Relaxed point defects in AgAu3Sc4O8 (P63/mmc)

Each is one defect in a periodic cell, named by the atoms that it adds and removes. Nearby atoms may have rearranged, and its site needn't be the most stable one. Unless it was free, the lattice is the bulk crystal's, which may come from another functional.

One interstitial Sc atom (Ag6Au18O48Sc25, charge +2, atomic moments summing to 0.8 μB), loosely relaxed in r2SCAN:
97
Lattice="9.6723 5.5843 0 0 11.1686 0 0 0 12.2548" pbc="T T T"
Sc 4.85 8.349 0.008
Sc 8.07 13.932 0.007
Sc 4.878 13.965 0.031
Sc 6.464 5.574 0.085
Sc 8.049 8.37 0.059
Sc 6.451 11.153 0.066
Sc 1.622 8.361 0.17
O 1.625 10.431 0.746
O 1.642 4.619 1.013
O 3.282 7.376 1.049
O 6.459 7.447 1.027
O 4.738 10.278 0.955
O 3.084 12.857 1.037
O 9.639 12.979 0.999
O 8.193 15.849 0.961
O 0.171 1.703 1.086
O 4.832 4.652 1.066
O 8.052 10.225 1.077
O 6.456 13.015 1.065
Sc 1.725 11.787 2.131
Au 4.709 10.312 3.006
Au 8.19 15.842 3.016
Ag 3.74 2.263 3.102
Au 1.636 4.647 3.056
Au 4.891 4.769 3.094
Au 3.34 7.302 3.088
Ag 6.417 7.465 3.114
Au 9.435 7.62 3.13
Au 8.009 10.239 3.109
Ag 9.47 12.815 3.098
Au 6.508 13.035 3.093
Au 1.517 9.361 3.202
O 4.815 10.282 5.048
O 3.214 1.909 5.129
O 1.61 4.717 5.093
O 4.814 4.703 5.115
O 8.067 4.683 5.063
O 3.232 7.427 5.116
O 9.586 7.514 5.132
O 8.032 10.256 5.132
O 6.436 13.055 5.109
O 6.454 7.492 5.189
O 1.577 10.331 5.182
O 9.645 13.034 5.186
Sc 1.594 2.85 6.086
Sc 6.441 5.611 6.119
Sc 9.65 5.613 6.127
Sc 1.596 8.426 6.136
Sc 4.823 8.407 6.122
Sc 3.201 11.203 6.116
Sc 6.423 11.197 6.116
Sc 8.043 13.99 6.146
Sc 4.821 2.829 6.173
Sc 3.211 5.624 6.19
Sc 9.655 11.205 6.179
Sc 8.028 8.42 6.251
O 1.582 1.003 7.087
O 0.007 3.762 7.126
O 6.439 3.759 7.108
O 3.225 9.333 7.075
O 4.831 12.125 7.146
O 3.201 3.758 7.164
O 4.832 6.542 7.174
O 8.045 6.52 7.173
O 1.607 6.554 7.192
O 6.395 9.375 7.19
O 8.013 12.118 7.174
O 9.645 14.93 7.152
Au 1.593 1.009 9.082
Ag 3.229 9.166 9.147
Au 3.238 3.739 9.197
Ag 6.441 3.75 9.221
Au 1.611 6.527 9.232
Au 4.853 6.507 9.21
Au 8.028 6.538 9.191
Au 6.438 9.338 9.231
Ag 9.644 9.339 9.218
Au 4.884 12.136 9.168
Au 8.031 12.09 9.211
Au 9.668 14.855 9.17
O 1.607 1.015 11.089
O 3.278 3.699 11.249
O 8.001 6.567 11.223
O 0.024 9.19 11.199
O 3.219 9.179 11.241
O 4.926 12.156 11.206
O 6.439 3.717 11.344
O 1.623 6.529 11.278
O 4.873 6.483 11.252
O 6.477 9.307 11.282
O 9.637 9.279 11.324
O 8.033 12.061 11.253
Sc 3.275 11.107 11.828
Sc 9.638 16.694 11.865
Sc 1.618 2.841 12.122
Sc 0.001 5.585 12.25
Sc 3.241 5.585 12.22

One interstitial Au atom (Ag6Au19O48Sc24, charge +1), loosely relaxed in r2SCAN:
97
Lattice="9.6723 5.5843 0 0 11.1686 0 0 0 12.2548" pbc="T T T"
Sc 0.025 5.589 0.005
Sc 4.855 8.393 0.003
Sc 0.015 11.175 0.013
O 0.033 7.455 0.939
O 6.474 7.467 0.94
O 1.659 4.658 1.025
O 4.878 4.756 1.019
O 3.238 7.443 1.013
O 9.636 7.464 1.016
O 1.614 10.193 1.012
O 8.067 10.248 1.012
O 4.864 10.273 1.022
O 3.205 13.011 0.952
O 6.558 13.012 1.012
O 8.085 15.834 1.009
Au 4.261 2.466 2.753
Au 8.072 4.66 3.045
Ag 0.039 7.381 3.036
Au 3.234 7.424 3.048
Ag 6.412 7.514 3.037
Au 9.344 7.549 3.037
Au 1.549 9.907 3.032
Au 8.051 10.256 3.048
Au 1.66 4.622 3.061
Au 4.926 4.965 3.061
Au 4.828 10.287 3.058
Au 6.761 12.958 3.055
Ag 2.131 12.396 3.396
O 1.651 4.639 5.095
O 4.852 4.734 5.082
O 8.071 4.663 5.08
O 0.018 7.449 5.137
O 3.224 7.431 5.083
O 6.46 7.461 5.14
O 9.631 7.468 5.079
O 1.61 10.193 5.074
O 8.05 10.246 5.084
O 4.84 10.28 5.092
O 6.521 13.008 5.079
O 3.227 1.865 5.197
Sc 4.859 2.806 6.045
Sc 0.011 5.587 6.081
Sc 3.235 5.597 6.15
Sc 6.464 5.606 6.146
Sc 9.671 5.584 6.078
Sc 1.618 8.371 6.144
Sc 4.843 8.387 6.079
Sc 8.058 8.387 6.148
Sc 6.464 11.175 6.142
Sc 8.084 13.966 6.14
Sc 1.625 2.811 6.191
Sc 3.246 11.172 6.191
O 1.582 0.913 7.141
O 0.004 3.744 7.086
O 3.267 3.742 7.144
O 6.448 3.724 7.055
O 1.622 6.501 7.142
O 4.838 6.538 7.142
O 8.094 6.51 7.14
O 0.011 9.339 7.136
O 3.242 9.301 7.082
O 6.439 9.328 7.139
O 4.873 12.128 7.143
O 8.079 12.092 7.14
Au 1.608 0.928 9.189
Au 3.263 3.741 9.186
Ag 6.449 3.723 9.157
Ag 0.009 3.752 9.178
Au 1.631 6.502 9.175
Au 4.847 6.533 9.174
Au 8.09 6.516 9.172
Au 0.017 9.332 9.169
Ag 3.254 9.299 9.173
Au 6.446 9.332 9.173
Au 4.873 12.123 9.184
Au 8.082 12.099 9.172
O 1.612 0.93 11.234
O 3.263 3.736 11.231
O 1.642 6.498 11.209
O 4.846 6.538 11.207
O 8.108 6.516 11.204
O 0.027 9.345 11.202
O 6.452 9.338 11.208
O 4.871 12.122 11.227
O 8.089 12.092 11.205
O 0.029 3.742 11.272
O 6.463 3.731 11.266
O 3.257 9.315 11.267
Sc 1.619 2.807 12.232
Sc 3.25 5.602 12.224
Sc 6.479 5.611 12.205
Sc 1.634 8.375 12.19
Sc 8.073 8.394 12.193
Sc 3.244 11.162 12.224
Sc 6.48 11.179 12.223
Sc 4.879 13.982 12.226
Sc 8.101 13.971 12.203

O in place of one Ag atom (Ag5Au18O49Sc24, charge -1), loosely relaxed in r2SCAN:
96
Lattice="9.6723 5.5843 0 0 11.1686 0 0 0 12.2548" pbc="T T T"
Sc 0.008 0.007 0.015
Sc 3.223 5.573 0
Sc 6.464 5.587 0.031
Sc 1.619 8.36 0.031
Sc 6.451 11.168 0.066
Sc 1.647 2.769 0.241
O 6.45 7.448 0.949
O 4.841 4.642 1.016
O 0 7.442 0.952
O 3.246 7.429 1.021
O 1.627 10.236 1.018
O 4.842 10.205 1.01
O 8.06 10.236 1.025
O 3.444 12.909 1.008
O 6.482 13.042 1.013
O 8.082 15.809 1.023
O 1.609 4.762 1.051
O 9.563 7.4 1.052
O 2.482 2.236 2.029
Au 4.844 10.218 3.047
Au 6.464 13.034 3.05
Au 4.83 4.65 3.053
Au 1.594 4.76 3.093
Au 3.239 7.436 3.063
Ag 6.458 7.446 3.065
Au 9.571 7.409 3.093
Au 1.605 10.23 3.055
Au 8.059 10.237 3.069
Ag 9.67 13.027 3.067
Au 8.072 15.813 3.066
O 1.619 4.671 5.124
O 4.82 4.671 5.089
O 3.229 7.434 5.104
O 9.662 7.431 5.125
O 1.587 10.244 5.089
O 4.855 10.239 5.084
O 8.065 10.236 5.111
O 6.458 13.014 5.086
O 8.073 15.824 5.106
O 3.219 1.865 5.193
O 6.454 7.452 5.176
O 9.67 13.023 5.177
Sc 1.646 2.773 6.094
Sc 4.799 2.772 6.07
Sc 3.226 5.582 6.135
Sc 6.442 5.58 6.113
Sc 1.613 8.384 6.112
Sc 4.838 8.385 6.126
Sc 0.004 11.169 6.137
Sc 3.223 11.21 6.069
Sc 6.449 11.168 6.104
Sc 8.054 13.957 6.13
Sc 0.005 5.576 6.153
Sc 8.071 8.378 6.152
O 0.009 3.719 7.124
O 6.437 3.719 7.07
O 3.223 9.318 7.068
O 3.232 3.75 7.179
O 1.629 6.522 7.158
O 4.829 6.513 7.155
O 8.064 6.498 7.158
O 0 9.315 7.157
O 6.449 9.328 7.156
O 1.593 12.08 7.18
O 4.865 12.082 7.15
O 8.043 12.09 7.157
Au 1.603 0.938 9.229
Ag 0.058 3.69 9.233
Au 3.217 3.723 9.227
Ag 6.454 3.738 9.157
Au 1.625 6.518 9.189
Au 4.833 6.504 9.189
Au 8.064 6.499 9.189
Au 0.008 9.313 9.193
Ag 3.21 9.294 9.155
Au 6.454 9.327 9.191
Au 4.848 12.087 9.188
Au 8.042 12.09 9.192
O 1.635 6.516 11.218
O 4.84 6.486 11.225
O 8.072 6.489 11.219
O 0.026 9.32 11.229
O 6.449 9.337 11.225
O 4.858 12.088 11.234
O 8.038 12.081 11.226
O 1.616 0.951 11.284
O 0.051 3.694 11.341
O 3.211 3.706 11.281
O 6.483 3.742 11.256
O 3.224 9.268 11.254
Sc 0.01 5.571 12.226
Sc 4.851 8.358 12.235
Sc 8.074 8.374 12.215
Sc 3.231 11.106 12.182
Sc 4.897 13.988 12.188
Sc 8.085 13.955 12.231

O in place of one Ag atom (Ag5Au18O49Sc24, charge -3), loosely relaxed in r2SCAN:
96
Lattice="9.6723 5.5843 0 0 11.1686 0 0 0 12.2548" pbc="T T T"
Sc 4.8 8.368 0.032
Sc 9.652 11.138 0.031
Sc 9.636 16.73 0.051
Sc 4.763 13.913 0.745
O 0.002 7.426 0.932
O 6.435 7.452 0.93
O 2.994 12.895 0.924
O 1.606 4.643 1.016
O 3.176 7.44 1.004
O 9.619 7.421 1.009
O 1.567 10.201 1.009
O 4.824 10.234 1.012
O 8.035 10.191 0.998
O 8.033 15.805 1.04
O 4.78 4.906 1.055
O 6.646 12.85 1.053
O 4.715 13.886 2.643
Au 1.617 4.668 3.047
Au 9.63 7.432 3.042
Au 1.586 10.208 3.041
Au 4.833 10.235 3.045
Au 8.036 4.642 3.08
Au 4.827 4.962 3.125
Au 3.196 7.447 3.056
Ag 6.412 7.41 3.062
Au 8.046 10.205 3.052
Au 6.71 12.866 3.122
Ag 9.624 13.017 3.062
O 8.034 4.639 5.126
O 1.633 4.667 5.091
O 3.206 7.44 5.117
O 9.653 7.436 5.083
O 1.594 10.228 5.08
O 4.854 10.249 5.09
O 8.048 10.222 5.117
O 3.199 1.849 5.189
O 4.831 4.713 5.168
O 6.455 7.444 5.203
O 0.001 7.454 5.202
O 6.499 12.999 5.168
Sc 4.801 2.773 5.995
Sc 1.645 2.772 6.079
Sc 0.003 5.576 6.091
Sc 9.664 5.58 6.065
Sc 1.609 8.381 6.128
Sc 4.828 8.384 6.092
Sc 8.061 8.374 6.135
Sc 3.221 11.21 6.081
Sc 6.443 11.17 6.147
Sc 3.222 5.579 6.155
Sc 6.434 5.575 6.187
Sc 8.045 13.955 6.194
O 1.567 0.906 7.122
O 0.014 3.719 7.076
O 6.419 3.706 7.142
O 3.225 9.324 7.076
O 3.224 3.731 7.169
O 1.613 6.507 7.154
O 4.809 6.544 7.161
O 8.09 6.499 7.157
O 0.004 9.343 7.157
O 6.438 9.316 7.153
O 4.845 12.095 7.167
O 8.072 12.059 7.16
Au 1.547 0.894 9.151
Ag 0.007 3.716 9.165
Au 3.223 3.711 9.231
Au 1.606 6.509 9.182
Au 4.807 6.536 9.181
Au 8.058 6.487 9.19
Ag 3.22 9.318 9.165
Au 6.439 9.305 9.181
Au 4.831 12.1 9.228
Au 8.067 12.062 9.18
Au 9.648 14.906 9.191
Ag 6.311 14.81 9.282
O 1.503 0.867 11.172
O 1.577 6.498 11.204
O 4.801 6.538 11.193
O 8.051 6.472 11.216
O 3.202 9.273 11.249
O 6.416 9.279 11.203
O 9.634 9.302 11.248
O 8.068 12.053 11.192
O 9.637 14.9 11.218
O 3.201 3.728 11.269
O 4.834 12.069 11.264
O 6.363 14.838 11.406
Sc 1.615 2.754 12.212
Sc 6.398 5.55 12.222
Sc 3.202 5.561 12.189
Sc 1.587 8.362 12.232
Sc 8.037 8.356 12.226
Sc 3.193 11.19 12.208
Sc 6.422 11.155 12.188
Sc 8.01 13.931 12.219

O in place of one Ag atom (Ag5Au18O49Sc24, charge -2, atomic moments summing to 0.9 μB), relaxed in r2SCAN:
96
Lattice="9.6723 5.5843 0 0 11.1686 0 0 0 12.2548" pbc="T T T"
Sc 1.633 2.754 0.007
Sc 4.799 8.368 0.037
Sc 9.649 11.138 0.035
Sc 3.202 11.204 0.006
Sc 9.639 16.733 0.045
Sc 4.809 13.943 0.583
O 1.61 4.659 1.015
O 4.742 4.902 1.038
O 3.171 7.44 1.002
O 6.434 7.44 0.958
O 9.628 7.418 1.024
O 1.567 10.21 1.024
O 4.839 10.231 1.014
O 8.029 10.191 1
O 6.618 12.818 1.035
O 3.077 12.943 0.982
O 9.662 13.018 0.954
O 8.031 15.804 1.039
O 5.044 14.073 2.604
Au 1.599 4.665 3.048
Au 4.829 10.213 3.048
Au 8.053 10.191 3.05
Au 8.035 4.64 3.075
Au 4.719 4.996 3.096
Ag 6.447 7.433 3.067
Au 9.629 7.423 3.056
Au 3.189 7.462 3.052
Au 1.574 10.207 3.055
Au 6.676 12.736 3.092
Ag 9.661 13.038 3.063
O 8.033 4.64 5.116
O 1.622 4.66 5.091
O 4.809 4.709 5.139
O 3.198 7.441 5.108
O 9.652 7.428 5.094
O 1.586 10.23 5.091
O 4.843 10.243 5.091
O 8.041 10.217 5.107
O 6.479 12.977 5.136
O 3.203 1.851 5.187
O 6.444 7.431 5.18
O 9.658 13.035 5.178
Sc 4.798 2.771 6.021
Sc 1.639 2.769 6.089
Sc 9.657 5.577 6.089
Sc 1.602 8.382 6.134
Sc 4.817 8.382 6.097
Sc 8.059 8.367 6.134
Sc 3.215 11.205 6.088
Sc 9.667 11.152 6.094
Sc 3.21 5.577 6.153
Sc 6.427 5.568 6.174
Sc 6.433 11.161 6.153
Sc 8.035 13.951 6.17
O 1.566 0.905 7.141
O 0.002 3.716 7.085
O 1.6 6.508 7.147
O 3.217 9.314 7.086
O 6.435 9.301 7.147
O 8.061 12.064 7.149
O 6.413 14.87 7.129
O 3.22 3.733 7.174
O 4.806 6.533 7.152
O 8.071 6.495 7.159
O 4.842 12.091 7.173
O 9.659 14.911 7.156
Au 1.557 0.899 9.177
Ag 0.008 3.706 9.18
Au 3.223 3.705 9.235
Au 1.585 6.513 9.175
Au 4.806 6.527 9.174
Au 8.055 6.479 9.193
Ag 3.214 9.321 9.181
Au 6.434 9.282 9.175
Au 4.824 12.102 9.233
Au 8.059 12.067 9.172
Au 9.639 14.904 9.192
Ag 6.311 14.809 9.281
O 1.533 0.884 11.206
O 1.558 6.513 11.2
O 4.809 6.542 11.19
O 8.047 6.469 11.221
O 6.421 9.256 11.2
O 8.072 12.059 11.188
O 9.629 14.9 11.222
O 3.226 3.709 11.278
O 3.205 9.293 11.272
O 9.653 9.294 11.272
O 4.825 12.102 11.274
O 6.341 14.827 11.424
Sc 3.188 5.575 12.146
Sc 6.423 11.139 12.142
Sc 6.398 5.563 12.232
Sc 1.585 8.374 12.232
Sc 8.046 8.351 12.233
Sc 8.02 13.926 12.23

O in place of one Sc atom (Ag6Au18O49Sc23, charge -1), loosely relaxed in r2SCAN:
96
Lattice="9.6723 5.5843 0 0 11.1686 0 0 0 12.2548" pbc="T T T"
Sc 1.643 2.749 0.023
Sc 6.448 5.593 0.012
Sc 8.055 8.397 0.004
Sc 9.668 11.176 0.012
Sc 4.799 13.918 0.019
Sc 8.061 13.982 0.007
Sc 1.629 8.47 0.092
Sc 4.822 8.454 0.064
O 1.625 4.706 1.035
O 4.82 4.706 1.031
O 8.039 4.67 1.046
O 3.226 7.413 1.046
O 6.447 7.454 0.971
O 8.07 10.258 1.043
O 9.668 13.038 0.979
O 3.223 2.128 1.075
O 9.648 7.459 1.064
O 6.465 13.04 1.067
O 1.26 10.139 1.199
O 5.166 10.128 1.193
Ag 3.226 1.987 3.074
Au 1.615 4.68 3.055
Au 4.844 4.683 3.053
Au 8.063 4.668 3.068
Au 3.218 7.433 3.059
Ag 6.476 7.437 3.054
Au 9.651 7.459 3.081
Au 1.461 10.207 3.138
Au 5.007 10.194 3.132
Au 8.051 10.245 3.066
Au 6.459 13.041 3.082
Ag 9.639 13.016 3.057
O 3.223 1.885 5.144
O 1.617 4.675 5.103
O 4.831 4.673 5.102
O 8.075 4.673 5.118
O 3.224 7.428 5.093
O 9.664 7.442 5.122
O 4.863 10.276 5.146
O 8.042 10.261 5.118
O 6.454 13.025 5.122
O 6.465 7.451 5.16
O 1.589 10.278 5.151
O 9.654 13.034 5.156
Sc 1.606 2.807 6.124
Sc 4.841 2.808 6.124
Sc -0.001 5.592 6.134
Sc 3.226 5.594 6.132
Sc 6.449 5.595 6.135
Sc 1.602 8.387 6.072
Sc 4.851 8.385 6.078
Sc 8.063 8.391 6.142
Sc 3.226 11.202 6.107
Sc 8.057 13.974 6.141
Sc 0.001 0.017 6.175
Sc 6.45 11.184 6.183
O 3.228 9.33 7.002
O 1.623 0.953 7.147
O 0.003 3.738 7.105
O 3.224 3.748 7.142
O 6.447 3.737 7.106
O 1.62 6.53 7.147
O 4.828 6.528 7.147
O 4.828 12.12 7.142
O 8.064 6.524 7.169
O 0.01 9.315 7.156
O 6.444 9.317 7.156
O 8.063 12.113 7.175
Ag 3.178 9.04 8.991
Au 1.538 1.01 9.182
Ag 0.005 3.728 9.221
Ag 6.44 3.724 9.22
Au 3.214 3.75 9.182
Au 1.561 6.469 9.194
Au 4.864 6.483 9.192
Au 8.059 6.525 9.214
Au 0.018 9.324 9.194
Au 6.443 9.327 9.192
Au 8.061 12.126 9.218
Au 4.892 12.167 9.18
O 3.205 8.564 10.925
O 1.396 1.091 11.143
O 5.04 12.252 11.145
O 3.221 3.748 11.194
O 1.575 6.464 11.214
O 4.866 6.469 11.212
O 8.05 6.528 11.234
O 0.021 9.325 11.208
O 6.428 9.328 11.206
O 8.064 12.115 11.236
O 6.474 3.749 11.301
O 9.645 9.336 11.304
O 3.231 9.785 11.753
Sc 3.221 5.599 12.211
Sc 0.071 11.198 12.238
Sc 6.368 11.195 12.236

O in place of one Sc atom (Ag6Au18O49Sc23, charge -3), loosely relaxed in r2SCAN:
96
Lattice="9.6723 5.5843 0 0 11.1686 0 0 0 12.2548" pbc="T T T"
Sc 1.571 2.724 0.007
Sc 4.84 2.817 0.002
Sc 3.211 5.598 0.015
Sc 8.101 8.306 0.007
Sc 4.832 8.403 0.002
Sc 6.46 11.18 0.019
Sc 1.578 8.501 0.08
Sc 8.092 14.085 0.081
O 3.247 1.893 0.997
O 1.61 4.687 1.025
O 4.784 4.668 1.033
O 3.224 7.449 1.038
O 6.424 7.477 0.998
O 4.886 10.253 1.034
O 8.063 10.266 1.027
O 6.446 13.031 1.039
O 9.671 13.003 0.985
O 0.002 2.054 1.097
O 7.706 4.579 1.197
O 1.966 10.163 1.198
Au 0.004 1.918 3.069
Ag 3.223 1.875 3.08
Au 7.936 4.65 3.135
Au 1.62 4.676 3.052
Au 4.803 4.667 3.063
Au 3.239 7.437 3.06
Ag 6.45 7.455 3.08
Au 1.74 10.237 3.133
Au 4.873 10.252 3.064
Au 8.058 10.253 3.053
Au 6.436 13.017 3.061
Ag 9.67 13.012 3.054
O -0.001 1.894 5.108
O 1.624 4.676 5.107
O 4.828 4.675 5.12
O 8.044 4.691 5.147
O 3.239 7.441 5.107
O 1.626 10.276 5.145
O 4.842 10.26 5.122
O 8.046 10.26 5.106
O 6.43 13.023 5.107
O 9.67 13.022 5.145
O 3.227 1.873 5.187
O 6.443 7.457 5.186
Sc 1.611 2.809 6.132
Sc 4.832 2.808 6.134
Sc -0.001 5.598 6.131
Sc 3.224 5.596 6.131
Sc 9.671 5.627 6.058
Sc 1.619 8.389 6.08
Sc 4.838 8.392 6.135
Sc 8.06 8.393 6.129
Sc 6.447 11.179 6.134
Sc 8.05 13.973 6.08
Sc 6.448 5.601 6.173
Sc 3.221 11.186 6.172
O 9.671 14.947 7.004
O 1.576 0.942 7.125
O 1.622 6.53 7.141
O 8.094 6.527 7.124
O 3.219 9.304 7.092
O 9.671 9.33 7.087
O 8.049 12.113 7.142
O 6.45 14.888 7.092
O 3.224 3.752 7.155
O 4.816 6.527 7.163
O 6.449 9.334 7.155
O 4.853 12.111 7.165
Au 9.668 14.729 8.964
Au 1.655 0.972 9.161
Ag 0.001 3.714 9.183
Au 3.241 3.751 9.207
Au 1.65 6.483 9.197
Au 4.812 6.531 9.213
Au 8.019 6.554 9.16
Ag 3.214 9.31 9.191
Au 6.44 9.332 9.207
Au 4.86 12.112 9.213
Au 8.025 12.064 9.2
Ag 6.463 14.891 9.191
O 9.67 14.22 10.861
O 1.827 1.075 11.123
O 7.845 6.656 11.123
O 3.247 3.767 11.229
O 1.647 6.488 11.223
O 4.789 6.54 11.236
O 6.428 9.349 11.23
O 4.881 12.121 11.235
O 8.021 12.071 11.226
O -0.001 3.733 11.258
O 6.462 3.73 11.265
O 3.209 9.314 11.265
O 0 9.803 11.789
Sc -0.001 5.598 12.207
Sc 6.507 5.617 12.236
Sc 3.163 11.201 12.234

O in place of one Sc atom (Ag6Au18O49Sc23, charge -5), relaxed in r2SCAN:
96
Lattice="9.6723 5.5843 0 0 11.1686 0 0 0 12.2548" pbc="T T T"
Sc 8.093 8.281 -0.001
Sc 1.426 8.639 0.417
Sc 8.241 14.235 0.42
O 3.301 1.936 0.921
O 1.599 4.638 0.928
O 6.371 7.52 0.925
O 8.068 10.213 0.933
O 9.653 12.632 0.925
O 4.708 4.708 0.978
O 3.192 7.469 1.046
O 4.961 10.294 0.974
O 6.478 13.052 1.042
O 0.003 2.053 1.107
O 7.471 4.798 1.264
O 2.199 10.381 1.253
O 0.004 9.254 1.762
Ag 3.252 1.887 3.002
Au 1.608 4.658 2.957
Au 4.764 4.665 3.006
Ag 6.421 7.47 3.004
Au 8.066 10.234 2.959
Au 4.914 10.254 3.003
Ag 9.662 12.877 3.038
Au 0.007 1.87 3.079
Au 3.221 7.459 3.066
Au 6.457 13.043 3.061
Au 7.861 4.812 3.199
Au 1.809 10.396 3.189
O 1.638 4.665 5.026
O 8.034 10.245 5.024
O 3.252 1.897 5.126
O 4.811 4.641 5.076
O 9.671 7.379 5.129
O 3.222 7.467 5.114
O 6.42 7.478 5.127
O 4.86 10.224 5.071
O 6.447 13.053 5.111
O 0 7.494 5.163
O 1.526 10.249 5.201
O 8.143 15.836 5.209
Sc 1.61 2.8 6.043
Sc 0 5.597 5.992
Sc 6.456 5.587 6.01
Sc 8.061 8.384 6.048
Sc 3.213 11.171 5.999
Sc 3.224 5.59 6.071
Sc 6.445 11.174 6.063
Sc 4.833 2.803 6.157
Sc 1.601 8.389 6.165
Sc 4.838 8.388 6.155
Sc 8.069 13.973 6.163
Sc 0 0.007 6.295
O 0 3.749 6.996
O 1.657 0.971 7.101
O 3.2 3.754 7.107
O 6.438 3.752 7.093
O 1.609 6.484 7.08
O 4.832 6.496 7.099
O 8.017 6.556 7.107
O 3.233 9.339 7.087
O 6.47 9.339 7.105
O 4.838 12.078 7.096
O 8.06 12.065 7.068
O 0 9.292 7.237
Au 1.692 0.989 9.132
Ag 0.003 3.652 9.099
Au 1.618 6.497 9.126
Au 4.783 6.545 9.149
Au 7.986 6.564 9.138
Au 4.891 12.13 9.145
Au 8.052 12.062 9.111
Au 3.245 3.764 9.159
Ag 3.135 9.315 9.209
Au 6.429 9.34 9.159
Ag 6.548 14.896 9.216
Au 9.67 14.822 9.313
O 1.811 1.062 11.092
O 1.64 6.49 11.12
O 7.868 6.635 11.097
O 8.026 12.046 11.101
O 3.26 3.782 11.171
O 4.723 6.593 11.171
O 9.671 9.178 11.17
O 6.412 9.358 11.172
O 4.949 12.178 11.165
O 6.506 3.759 11.29
O 3.168 9.344 11.284
O 9.668 14.731 11.288
Sc 9.669 11.133 11.964
Sc 6.421 5.654 12.129
Sc 3.25 11.238 12.123
Sc 4.891 2.867 12.216
Sc 3.144 5.64 12.224
Sc 4.78 8.454 12.217
Sc 6.528 11.222 12.223
Sc 1.579 2.703 12.253

O in place of one Sc atom (Ag6Au18O49Sc23, charge -2, atomic moments summing to 0.9 μB), loosely relaxed in r2SCAN:
96
Lattice="9.6723 5.5843 0 0 11.1686 0 0 0 12.2548" pbc="T T T"
Sc 1.647 2.744 0.022
Sc 6.446 5.591 0.014
Sc 8.055 8.398 0.009
Sc 9.67 11.176 0.015
Sc 4.796 13.913 0.018
Sc 8.062 13.982 0.009
Sc 1.633 8.472 0.086
Sc 4.814 8.461 0.065
O 1.628 4.702 1.033
O 4.818 4.704 1.031
O 8.034 4.669 1.044
O 3.223 7.41 1.046
O 6.447 7.453 0.971
O 8.078 10.257 1.044
O 9.668 13.037 0.976
O 3.224 2.117 1.067
O 9.648 7.458 1.065
O 6.467 13.042 1.067
O 1.248 10.134 1.198
O 5.183 10.126 1.196
Ag 3.225 1.954 3.072
Au 1.619 4.678 3.055
Au 4.833 4.682 3.053
Au 8.05 4.668 3.069
Au 3.217 7.434 3.059
Ag 6.472 7.44 3.054
Au 9.654 7.455 3.082
Au 1.466 10.206 3.136
Au 4.988 10.197 3.135
Au 8.06 10.252 3.069
Au 6.459 13.04 3.082
Ag 9.643 13.023 3.055
O 3.224 1.887 5.147
O 1.618 4.676 5.105
O 4.83 4.675 5.103
O 8.074 4.675 5.121
O 3.224 7.428 5.094
O 9.664 7.441 5.125
O 1.587 10.28 5.149
O 4.864 10.279 5.149
O 8.045 10.262 5.123
O 6.455 13.026 5.124
O 6.465 7.451 5.161
O 9.654 13.035 5.159
Sc 1.609 2.806 6.122
Sc 4.84 2.807 6.122
Sc 0 5.594 6.135
Sc 3.225 5.596 6.134
Sc 6.448 5.595 6.134
Sc 1.602 8.39 6.07
Sc 4.848 8.388 6.077
Sc 8.064 8.392 6.139
Sc 3.225 11.204 6.102
Sc 8.057 13.976 6.14
Sc 0.001 0.016 6.176
Sc 6.45 11.185 6.182
O 3.226 9.333 6.992
O 1.623 0.951 7.142
O 0.005 3.737 7.103
O 3.225 3.748 7.138
O 6.445 3.737 7.103
O 1.62 6.533 7.144
O 4.828 6.531 7.143
O 4.827 12.12 7.14
O 8.061 6.525 7.168
O 0.007 9.314 7.153
O 6.444 9.316 7.154
O 8.062 12.113 7.172
Ag 3.187 9.08 8.988
Au 1.546 0.998 9.179
Ag 0.008 3.727 9.221
Au 3.216 3.748 9.18
Ag 6.441 3.731 9.22
Au 1.57 6.476 9.195
Au 4.859 6.487 9.193
Au 8.057 6.524 9.215
Au 0.007 9.318 9.193
Au 6.443 9.324 9.193
Au 8.06 12.116 9.219
Au 4.896 12.166 9.179
O 3.207 8.57 10.923
O 1.391 1.086 11.144
O 5.05 12.252 11.145
O 3.222 3.748 11.195
O 1.576 6.465 11.216
O 4.865 6.47 11.215
O 8.045 6.53 11.237
O 0.018 9.326 11.209
O 6.431 9.328 11.208
O 8.068 12.114 11.239
O 6.473 3.749 11.303
O 9.646 9.334 11.306
O 3.231 9.78 11.773
Sc 3.221 5.598 12.207
Sc 0.069 11.197 12.242
Sc 6.371 11.195 12.242
